Relaxed crystal structures

MnN (I4/mmm), relaxed in r2SCAN:
{"group": "I4/mmm", "cell": {"a": 2.916, "c": 31.224}, "sites": [["Mn", "4e", 0, 0, 0.0873], ["Mn", "4e", 0, 0, 0.3473], ["Mn", "4e", 0, 0, 0.2172], ["N", "4e", 0, 0, 0.0179], ["N", "4e", 0, 0, 0.4085], ["N", "4e", 0, 0, 0.2847]]}

MnN (P4/mmm), relaxed in r2SCAN:
{"group": "P4/mmm", "cell": {"a": 2.945, "c": 26.01}, "sites": [["Mn", "2g", 0, 0, 0.1055], ["Mn", "2h", 0.5, 0.5, 0.183], ["Mn", "2g", 0, 0, 0.2595], ["Mn", "2h", 0.5, 0.5, 0.3389], ["Mn", "2g", 0, 0, 0.4195], ["Mn", "1d", 0.5, 0.5, 0.5], ["N", "2g", 0, 0, 0.0214], ["N", "2h", 0.5, 0.5, 0.1096], ["N", "2h", 0.5, 0.5, 0.2582], ["N", "2g", 0, 0, 0.3397], ["N", "2h", 0.5, 0.5, 0.4195], ["N", "1b", 0, 0, 0.5]]}

MnN (I4/mmm), relaxed in r2SCAN:
{"group": "I4/mmm", "cell": {"a": 2.95, "c": 56.079}, "sites": [["Mn", "4e", 0, 0, 0.0489], ["Mn", "4e", 0, 0, 0.4152], ["Mn", "4e", 0, 0, 0.1203], ["Mn", "4e", 0, 0, 0.343], ["Mn", "4e", 0, 0, 0.1942], ["Mn", "4e", 0, 0, 0.2688], ["N", "4e", 0, 0, 0.0099], ["N", "4e", 0, 0, 0.4492], ["N", "4e", 0, 0, 0.3803], ["N", "4e", 0, 0, 0.1575], ["N", "4e", 0, 0, 0.3059], ["N", "4e", 0, 0, 0.2311]]}

MnN (P4/mmm), relaxed in r2SCAN+U:
{"group": "P4/mmm", "cell": {"a": 3.004, "c": 26.863}, "sites": [["Mn", "2g", 0, 0, 0.1095], ["Mn", "2h", 0.5, 0.5, 0.187], ["Mn", "2g", 0, 0, 0.2642], ["Mn", "2h", 0.5, 0.5, 0.342], ["Mn", "2g", 0, 0, 0.4213], ["Mn", "1d", 0.5, 0.5, 0.5], ["N", "2g", 0, 0, 0.0206], ["N", "2h", 0.5, 0.5, 0.114], ["N", "2h", 0.5, 0.5, 0.2605], ["N", "2g", 0, 0, 0.3426], ["N", "2h", 0.5, 0.5, 0.4217], ["N", "1b", 0, 0, 0.5]]}

MnN (P4/mmm), relaxed in r2SCAN:
{"group": "P4/mmm", "cell": {"a": 2.95, "c": 30.168}, "sites": [["Mn", "2g", 0, 0, 0.0911], ["Mn", "2h", 0.5, 0.5, 0.1576], ["Mn", "2g", 0, 0, 0.2236], ["Mn", "2h", 0.5, 0.5, 0.292], ["Mn", "2g", 0, 0, 0.3615], ["Mn", "2h", 0.5, 0.5, 0.4304], ["Mn", "1b", 0, 0, 0.5], ["N", "2g", 0, 0, 0.0184], ["N", "2h", 0.5, 0.5, 0.0944], ["N", "2h", 0.5, 0.5, 0.2223], ["N", "2g", 0, 0, 0.293], ["N", "2h", 0.5, 0.5, 0.3616], ["N", "2g", 0, 0, 0.4302], ["N", "1d", 0.5, 0.5, 0.5]]}
